Relaxed surfaces of LiGa3As2Te2 (P-4m2)

Miller indices refer to the conventional cell with roughly a = 4.1 Å, c = 12.2 Å. A slab's termination, or an adsorbate's site, needn't be the most stable one. Unless it was free, the lattice is the bulk crystal's, which may come from another functional.

A (114) slab (10 As, 15 Ga, 5 Li and 10 Te atoms), relaxed in r2SCAN+rVV10:
40
Lattice="5.789 0 0 0 16.8335 0 0 0 23.0725" pbc="T T F"
Te 1.188 6.579 6.627
Li 0.252 9.036 7.235
Te 1.598 11.478 7.152
As 1.532 2.445 7.275
As 1.555 15.443 7.405
Ga 0.339 4.5 7.72
Ga 0.283 13.527 8.006
Ga 0.301 0.559 8.072
Li 2.648 6.979 8.902
Te 4.135 4.732 9.348
Te 4.282 9.196 9.268
Ga 2.768 2.495 9.41
Ga 2.826 11.334 9.474
Ga 2.801 15.361 9.547
As 4.239 0.522 9.621
As 4.249 13.353 9.578
Te 1.398 7.131 11.407
Li 5.67 4.889 11.536
Ga 5.707 9.274 11.461
As 1.383 11.287 11.479
Ga 5.753 13.305 11.536
Ga 5.707 0.503 11.612
As 1.383 15.324 11.594
Te 1.398 2.646 11.666
As 4.239 9.256 13.452
Ga 2.801 11.249 13.526
As 4.249 13.258 13.494
Ga 2.826 15.277 13.599
Te 4.135 5.045 13.724
Ga 2.768 7.282 13.662
Te 4.282 0.582 13.804
Li 2.648 2.799 14.17
Ga 0.301 9.219 15.001
Ga 0.283 13.084 15.067
Ga 0.339 5.278 15.353
As 1.555 11.168 15.668
Li 0.252 0.741 15.838
As 1.532 7.332 15.798
Te 1.598 15.133 15.92
Te 1.188 3.199 16.445

A (100) slab (6 As, 9 Ga, 3 Li and 6 Te atoms), relaxed in r2SCAN+rVV10 with the first 8 atoms held:
24
Lattice="4.0934 0 0 0 12.2196 0 0 0 24.4935" pbc="T T F"
Li 0 0 11.223
As 2.047 4.729 11.223
Ga 0 6.11 11.223
Te 2.047 10.483 11.223
Te 0 1.737 13.27
Ga 2.047 3.351 13.27
As 0 7.49 13.27
Ga 2.047 8.868 13.27
Te 2.047 10.126 6.839
As 2.047 4.622 6.991
Li 0 11.833 7.285
Ga 0 5.77 7.664
Te 0 1.719 9.079
Ga 2.047 3.371 9.108
Ga 2.047 8.935 9.07
As 0 7.567 9.276
As 2.047 4.773 15.256
Ga 0 6.186 15.355
Te 2.047 10.529 15.364
Li 0 0.099 15.526
Ga 2.047 2.96 16.801
Ga 2.047 8.457 16.894
As 0 7.295 17.548
Te 0 1.831 17.879
